Relaxed structures from a DFT study of the aqueous equilibrium [Cu(C6H5O2)(H2O)3]⁺ ⇌ [Cu(C6H4O2)(H2O)2] + H2O + H⁺; ligand, in any protonation state: catecholate

They can include metastable forms and fragments. Learned potentials proposed many of the starting structures.

A dissolved species (6 C, 1 Cu, 13 H and 6 O atoms, charge +1, doublet), relaxed in B3LYP-D4 in a continuum of water:
26
pbc="F F F"
Cu 1.861 -0.049 -0.301
O -1.195 -0.766 -2.118
C -1.651 -0.686 -0.826
C -2.956 -0.302 -0.521
C -3.372 -0.221 0.814
C -2.475 -0.529 1.844
C -1.169 -0.917 1.539
C -0.724 -1.014 0.202
O 0.514 -1.398 -0.097
H -3.643 -0.06 -1.337
H -4.395 0.084 1.043
H -2.794 -0.467 2.887
H -0.456 -1.162 2.331
O 0.839 1.709 0.706
O 2.805 -0.755 1.409
O 3.561 1.043 -0.662
O 1.314 0.287 -2.264
H 3.758 -0.925 1.316
H 3.926 1.486 0.122
H 1.305 1.223 -2.518
H 0.009 1.433 1.129
H 0.574 2.394 0.071
H 3.459 1.741 -1.33
H 0.386 -0.036 -2.363
H 2.411 -1.604 1.669
H -1.89 -0.507 -2.745

A dissolved species (6 C, 1 Cu, 15 H and 7 O atoms, charge +1, doublet), relaxed in B3LYP-D4 in a continuum of water:
29
pbc="F F F"
Cu -1.462 -0.498 -0.012
O 0.083 -0.532 1.132
C 1.252 -0.087 0.675
C 2.199 -0.91 0.033
C 3.407 -0.379 -0.43
C 3.689 0.982 -0.258
C 2.768 1.817 0.388
C 1.567 1.288 0.85
O 0.647 2.086 1.472
H 1.969 -1.972 -0.086
H 4.132 -1.03 -0.925
H 4.632 1.398 -0.621
H 2.977 2.88 0.536
O -0.408 -0.97 -1.807
O -1.901 -2.783 0.267
O -1.397 1.756 -0.643
O -2.639 -0.12 1.733
O -3.226 -0.519 -1.078
H -0.033 1.495 1.848
H -0.61 -0.348 -2.525
H 0.556 -0.904 -1.681
H -1.281 -3.3 -0.271
H -1.715 -3.056 1.179
H -2.254 2.185 -0.497
H -0.784 2.222 -0.047
H -3.394 0.47 1.575
H -2.104 0.326 2.41
H -3.172 -0.066 -1.936
H -3.5 -1.429 -1.283

A dissolved species (6 C, 1 Cu, 11 H and 5 O atoms, charge +1, doublet), relaxed in B3LYP-D4 in a continuum of water:
23
pbc="F F F"
Cu -0.563 -1.092 -1.157
O -1.157 0.586 -0.484
C -0.461 1.017 0.573
C -0.694 2.259 1.189
C 0.033 2.63 2.325
C 1.008 1.783 2.865
C 1.271 0.549 2.253
C 0.544 0.195 1.126
O 0.753 -0.983 0.413
H -1.464 2.914 0.774
H -0.169 3.596 2.797
H 1.571 2.078 3.753
H 2.032 -0.132 2.642
O -0.135 -3.008 -1.604
O 0.957 -0.428 -2.681
O -2.141 -1.162 -2.454
H 1.109 -1.712 0.948
H 0.711 -3.093 -2.077
H -0.062 -3.598 -0.835
H 0.576 0.183 -3.332
H 1.682 0.07 -2.271
H -2.513 -2.051 -2.586
H -2.885 -0.601 -2.177

A dissolved species (6 C, 1 Cu, 15 H and 7 O atoms, charge +1, doublet), relaxed in B3LYP-D4 in a continuum of water:
29
pbc="F F F"
Cu -1.443 -0.498 -0.068
O 0.1 -0.57 1.076
C 1.277 -0.132 0.634
C 2.22 -0.956 -0.013
C 3.439 -0.433 -0.457
C 3.737 0.921 -0.261
C 2.821 1.758 0.39
C 1.609 1.236 0.834
O 0.695 2.038 1.461
H 1.978 -2.013 -0.152
H 4.158 -1.086 -0.958
H 4.687 1.331 -0.61
H 3.041 2.815 0.557
O -0.398 -1.042 -1.846
O -1.963 -2.759 0.239
O -1.287 1.75 -0.714
O -2.614 -0.048 1.666
O -3.16 -0.484 -1.208
H 0.002 1.451 1.821
H -0.638 -0.472 -2.595
H 0.566 -0.945 -1.751
H -1.348 -3.307 -0.273
H -1.811 -3.021 1.161
H -2.141 2.203 -0.636
H -0.705 2.209 -0.082
H -3.325 0.593 1.506
H -2.052 0.358 2.346
H -3.751 -1.218 -0.969
H -3.693 0.321 -1.099

A dissolved species (6 C, 1 Cu, 13 H and 6 O atoms, charge +1, doublet), relaxed in B3LYP-D4 in a continuum of water:
26
pbc="F F F"
Cu 0.524 1.049 -1.826
O 1.386 0.316 0.401
C 0.479 -0.58 0.917
C 0.67 -1.944 0.7
C -0.276 -2.864 1.164
C -1.412 -2.416 1.846
C -1.61 -1.048 2.058
C -0.67 -0.13 1.588
O -0.811 1.231 1.719
H 1.565 -2.27 0.165
H -0.12 -3.931 0.993
H -2.153 -3.13 2.214
H -2.497 -0.678 2.579
O 1.428 -0.158 -2.935
O -0.674 2.323 -0.818
O -1.081 -0.226 -1.872
O 1.92 2.53 -1.965
H 1.335 1.161 0.88
H -1.592 1.45 2.254
H 2.365 0.073 -3.015
H -0.794 2.05 0.124
H -0.363 3.242 -0.792
H -1.698 -0.14 -1.126
H -0.79 -1.153 -1.862
H 2.797 2.235 -2.261
H 2.071 3.008 -1.132

A dissolved species with 12 outer waters (6 C, 1 Cu, 39 H and 19 O atoms, charge +1, doublet), relaxed in B3LYP-D4 in a continuum of water:
65
pbc="F F F"
Cu -0.411 -0.594 -0.466
O 1.178 -0.509 0.674
C 2.384 -0.247 0.145
C 3.24 -1.253 -0.337
C 4.49 -0.927 -0.875
C 4.896 0.411 -0.942
C 4.056 1.427 -0.471
C 2.812 1.101 0.064
O 1.988 2.089 0.523
H 2.905 -2.291 -0.28
H 5.145 -1.72 -1.242
H 5.871 0.669 -1.362
H 4.358 2.476 -0.516
O 0.678 -0.794 -2.229
O -0.752 -2.808 -0.098
O -1.026 3.289 -2.287
O -1.53 0.297 0.988
O -2.053 -0.412 -1.649
H 1.163 1.684 0.846
H 0.344 -0.105 -2.868
H 1.635 -0.657 -2.122
H -0.438 -3.253 -0.916
H -0.133 -3.051 0.636
H -1.599 3.043 -1.526
H -0.232 3.685 -1.864
H -1.899 1.17 0.668
H -0.987 0.487 1.794
H -1.797 0.089 -2.457
H -2.4 -1.29 -1.98
O -0.801 4.398 1.347
H -0.105 4.498 0.662
H -0.365 3.932 2.101
O 1.065 4.332 -0.775
H 1.728 4.994 -1.023
H 1.563 3.57 -0.404
O 0.939 -2.928 2.012
H 1.171 -2.057 1.615
H 0.301 -2.699 2.723
O -3.191 -1.561 2.274
H -2.721 -0.872 1.754
H -3.356 -2.279 1.625
O -0.989 -2.005 3.824
H -1.848 -1.931 3.329
H -1.209 -2.337 4.707
O 0.306 3.078 3.503
H 0.3 2.098 3.398
H 1.237 3.31 3.639
O -2.378 2.649 0.088
H -1.864 3.328 0.613
H -3.315 2.865 0.209
O -2.936 -2.787 -2.524
H -3.221 -3.167 -1.666
H -2.051 -3.176 -2.688
O -0.699 1.001 -3.593
H -0.767 1.906 -3.171
H -0.82 1.119 -4.547
O -0.187 -3.418 -2.714
H 0.399 -4.043 -3.166
H 0.251 -2.541 -2.759
O -3.333 -3.487 0.206
H -2.35 -3.348 0.164
H -3.456 -4.413 0.466
O 0.211 0.369 3.073
H -0.164 -0.43 3.511
H 0.77 0.026 2.338

A dissolved species with 12 outer waters (6 C, 1 Cu, 35 H and 17 O atoms, charge +1, doublet), relaxed in B3LYP-D4 in a continuum of water:
59
pbc="F F F"
Cu -0.513 -0.571 -0.468
O -1.162 1.167 0.153
C -0.372 1.672 1.12
C -0.41 3.012 1.525
C 0.453 3.465 2.532
C 1.354 2.59 3.144
C 1.397 1.241 2.756
C 0.536 0.799 1.756
O 0.492 -0.492 1.289
H -1.113 3.692 1.038
H 0.419 4.515 2.835
H 2.029 2.947 3.925
H 2.091 0.54 3.224
O 0.013 -2.455 -0.84
O 1.196 0.35 -1.719
O -1.82 -0.655 -1.964
H 1.264 -1.098 1.591
H 0.911 -2.454 -1.278
H 0.115 -3.015 -0.021
H 0.854 1.03 -2.353
H 1.871 0.796 -1.161
H -2.19 -1.561 -2.151
H -2.614 -0.067 -1.882
O 2.373 -2.088 -2.074
H 3.062 -1.979 -1.384
H 2.028 -1.17 -2.178
O -1.982 2.787 -1.809
H -2.054 3.699 -1.491
H -1.659 2.251 -1.031
O 2.366 -2.075 1.971
H 2.721 -1.905 2.879
H 3.095 -1.88 1.329
O -5.122 -1.166 -3.226
H -4.809 -0.372 -2.735
H -6.013 -1.339 -2.889
O -3.723 0.722 0.956
H -4.01 1.475 1.493
H -2.769 0.896 0.752
O 3.205 1.296 -0.041
H 3.784 2.024 -0.316
H 2.833 1.571 0.816
O 3.308 -1.564 4.483
H 2.599 -1.305 5.093
H 3.727 -2.33 4.907
O -3.137 -2.92 -2.526
H -2.82 -3.387 -3.314
H -3.923 -2.398 -2.829
O 4.087 -1.325 0.025
H 3.904 -0.355 0.004
H 5.05 -1.415 0.09
O 0.153 2.211 -3.418
H -0.655 2.48 -2.915
H -0.179 1.802 -4.232
O -4.05 0.936 -1.764
H -4.121 0.882 -0.781
H -3.513 1.744 -1.922
O 0.474 -3.956 1.336
H 1.195 -3.379 1.682
H -0.227 -3.913 2.005
